Relaxed structures from a DFT study of one Mg atom on free-standing monolayer 1T-HfSe2 with one Se vacancy in the upper face

They can include metastable forms and reference structures, such as a clean host or a free molecule. Learned potentials proposed many of the starting structures, and made any amorphous part.

A slab (Hf16MgSe31), relaxed in r2SCAN+rVV10:
48
Lattice="15.019 0 0 -7.5095 13.0068 0 0 0 17" pbc="T T F"
Se -0.002 2.167 6.728
Se 3.914 2.242 6.721
Se 11.097 2.242 6.724
Se 5.64 11.856 6.746
Se 1.921 5.397 6.838
Se -0.005 8.635 6.836
Se -5.647 11.856 6.754
Se -1.871 11.919 6.837
Se 1.857 11.921 6.842
Se 7.504 2.188 6.921
Se -1.93 5.401 6.852
Se 5.664 5.422 6.945
Se 9.346 5.419 6.934
Se -3.788 8.611 6.883
Se 3.782 8.609 6.88
Se 7.508 8.568 6.865
Hf 2.055 1.11 8.013
Hf 12.96 1.111 8.015
Hf 0.001 4.362 8.299
Hf 7.512 10.703 8.253
Hf 5.673 1.052 8.445
Hf 9.338 1.054 8.443
Hf 3.795 4.355 8.444
Hf 11.218 4.354 8.446
Hf -1.872 7.574 8.42
Hf 1.864 7.574 8.418
Hf -3.724 10.799 8.365
Hf -0.002 10.8 8.392
Hf 3.719 10.799 8.357
Hf 5.606 7.561 8.526
Hf 9.408 7.553 8.526
Hf 7.508 4.327 8.578
Se 3.623 0.013 9.854
Se 11.394 0.01 9.85
Se 1.806 3.084 9.884
Se 13.214 3.079 9.893
Se 0.001 6.43 9.949
Se 5.675 9.849 9.947
Se 5.594 3.204 10.043
Se 9.423 3.2 10.034
Se -3.714 6.472 10.049
Se 3.721 6.47 10.049
Se -1.894 9.749 9.964
Se 1.895 9.75 9.97
Se -5.681 9.849 9.958
Se 0.002 12.964 10.018
Se 7.508 6.506 10.083
Mg -0.001 1.044 10.279

A slab (Hf16MgSe31), relaxed in r2SCAN+rVV10:
48
Lattice="15.019 0 0 -7.5095 13.0068 0 0 0 17" pbc="T T F"
Mg 7.51 10.895 6.115
Se 3.907 2.256 7.49
Se 11.109 2.257 7.488
Se -1.898 5.435 7.6
Se 1.894 5.435 7.602
Se 7.508 8.636 7.617
Se -0.001 8.671 7.61
Se -0.002 2.086 7.651
Se 7.508 2.185 7.67
Se 5.659 5.452 7.663
Se 9.357 5.452 7.667
Se -3.783 8.678 7.678
Se 3.778 8.677 7.678
Se -1.896 11.92 7.663
Se 1.893 11.919 7.661
Se -5.764 11.897 7.839
Se 5.759 11.896 7.837
Hf 2.143 1.305 8.957
Hf 12.871 1.303 8.954
Hf -0.001 4.37 9.128
Hf 5.699 1.094 9.248
Hf 9.315 1.093 9.248
Hf 3.792 4.424 9.217
Hf 11.225 4.423 9.217
Hf -1.858 7.576 9.177
Hf 1.855 7.576 9.178
Hf -0.001 10.835 9.18
Hf 7.507 4.351 9.28
Hf 5.547 7.52 9.302
Hf 9.467 7.521 9.303
Hf -3.675 10.794 9.263
Hf 3.674 10.794 9.263
Hf 7.505 10.461 9.364
Se 3.664 0.051 10.68
Se 11.351 0.052 10.679
Se 1.859 3.202 10.685
Se 13.155 3.201 10.682
Se -0.003 6.473 10.737
Se 5.612 3.264 10.791
Se 9.403 3.264 10.791
Se 7.508 6.512 10.801
Se -1.848 9.739 10.797
Se 1.843 9.74 10.795
Se -0.002 13.003 10.831
Se -3.707 6.505 10.858
Se 3.7 6.506 10.858
Se -5.579 9.755 10.882
Se 5.574 9.755 10.885

A slab (Hf16MgSe31), relaxed in r2SCAN+rVV10:
48
Lattice="15.019 0 0 -7.5095 13.0068 0 0 0 17" pbc="T T F"
Mg 15.017 0.001 6.341
Se 3.925 2.268 7.311
Se 11.089 2.268 7.311
Se 7.508 8.474 7.312
Se -0.002 2.176 7.446
Se -1.894 5.429 7.441
Se 1.89 5.429 7.44
Se -3.757 8.656 7.441
Se -0.002 8.672 7.434
Se 3.753 8.656 7.441
Se -5.628 11.92 7.447
Se -1.866 11.933 7.441
Se 1.861 11.932 7.441
Se 5.624 11.92 7.448
Se 7.507 2.196 7.474
Se 5.654 5.407 7.475
Se 9.361 5.407 7.474
Hf 2.216 1.282 8.794
Hf 12.798 1.282 8.793
Hf 7.507 10.447 8.795
Hf -0.002 4.499 9.025
Hf -1.878 7.589 8.988
Hf 1.874 7.589 8.988
Hf -3.617 10.759 9.026
Hf -0.002 10.838 8.988
Hf 3.612 10.759 9.026
Hf 5.726 1.08 9.062
Hf 9.289 1.081 9.061
Hf 7.508 4.337 9.121
Hf 3.797 4.422 9.061
Hf 11.218 4.422 9.061
Hf 5.578 7.508 9.062
Hf 9.437 7.508 9.062
Se 3.669 0.006 10.489
Se 11.346 0.007 10.489
Se 1.838 3.178 10.489
Se 13.177 3.178 10.489
Se 5.676 9.826 10.49
Se 9.339 9.826 10.49
Se 5.613 3.243 10.623
Se 9.401 3.243 10.623
Se -0.002 6.526 10.61
Se 7.507 6.524 10.623
Se -1.86 9.745 10.611
Se 1.856 9.745 10.611
Se -3.734 6.518 10.659
Se 3.73 6.518 10.659
Se -0.002 12.981 10.659

A slab (Hf16MgSe31), relaxed in r2SCAN+rVV10:
48
Lattice="15.019 0 0 -7.5095 13.0068 0 0 0 17" pbc="T T F"
Se 5.598 11.426 6.307
Mg 13.074 0.844 6.398
Se 7.54 8.361 6.605
Se 1.88 11.857 6.654
Se 3.735 8.449 6.786
Se -0.005 8.596 6.801
Se -3.71 8.691 6.805
Se -1.902 11.933 6.806
Se 3.773 2.213 6.919
Se 7.463 2.171 6.864
Se 11.152 2.355 6.896
Se 9.36 5.409 6.894
Se -5.702 12.118 6.916
Se 5.637 5.286 6.951
Se 1.774 5.211 7.138
Se -1.7 5.333 7.073
Hf 7.495 10.462 7.917
Se -0.455 1.722 8.217
Hf 3.74 10.729 8.164
Hf 9.324 0.866 8.32
Hf -3.76 10.815 8.343
Hf -0.014 10.828 8.303
Hf 5.771 1.023 8.446
Hf 5.654 7.447 8.425
Hf 9.485 7.543 8.396
Hf 1.888 7.56 8.398
Hf 2.184 1.157 8.528
Hf 7.61 4.256 8.516
Hf 11.306 4.733 8.541
Hf -1.866 7.672 8.456
Hf 3.832 4.337 8.649
Hf -0.024 4.449 8.957
Hf 12.138 1.997 9.349
Se 5.736 9.846 9.71
Se 1.925 9.74 9.834
Se 9.248 9.854 9.783
Se 9.614 3.086 9.936
Se 3.652 12.734 9.928
Se 7.565 6.481 9.974
Se -1.862 9.84 9.95
Se 0.023 12.907 10.022
Se -3.726 12.954 10.044
Se 5.758 3.168 10.073
Se 3.817 6.55 10.086
Se 1.976 3.203 10.229
Se 0.055 6.718 10.168
Se -3.758 6.804 10.162
Se -1.99 3.945 10.693

A slab (Hf16MgSe31), relaxed in r2SCAN+rVV10:
48
Lattice="15.019 0 0 -7.5095 13.0068 0 0 0 17" pbc="T T F"
Se 3.908 2.267 6.723
Se 7.5 8.489 6.724
Se -5.627 11.921 6.729
Se -0.064 2.192 6.767
Se -0.029 8.687 6.844
Se 5.579 11.966 6.764
Se 11.187 2.213 6.88
Se -1.941 5.418 6.884
Se 1.881 5.432 6.85
Se 5.663 5.401 6.912
Se -3.792 8.633 6.865
Se 3.745 8.659 6.853
Se -1.865 11.974 6.859
Se 1.846 11.979 6.883
Se 7.537 2.193 6.963
Se 9.377 5.383 6.959
Hf 1.996 1.232 8.017
Hf 7.441 10.663 8.018
Hf 13.041 1.145 8.276
Hf -3.725 10.824 8.306
Hf -0.014 4.38 8.373
Hf 3.76 4.388 8.443
Hf -1.877 7.599 8.433
Hf 1.852 7.603 8.397
Hf 5.589 7.556 8.442
Hf -0.009 10.832 8.432
Hf 3.71 10.83 8.37
Hf 5.678 1.107 8.457
Hf 9.363 1.074 8.541
Hf 11.26 4.363 8.542
Hf 9.39 7.536 8.458
Hf 7.509 4.336 8.591
Se 3.571 0.023 9.887
Se 1.832 3.13 9.867
Se 5.715 9.857 9.866
Se 9.275 9.905 9.891
Se -1.813 3.164 9.968
Se 5.572 3.243 10.041
Se -0.006 6.491 9.969
Se 3.719 6.527 10.021
Se 7.486 6.561 10.037
Se -1.941 9.793 9.97
Se 1.886 9.769 9.972
Se 3.862 12.995 9.963
Se 9.392 3.249 10.11
Se -3.765 6.556 10.063
Se -0.049 12.994 10.063
Mg -6.614 12.491 10.277
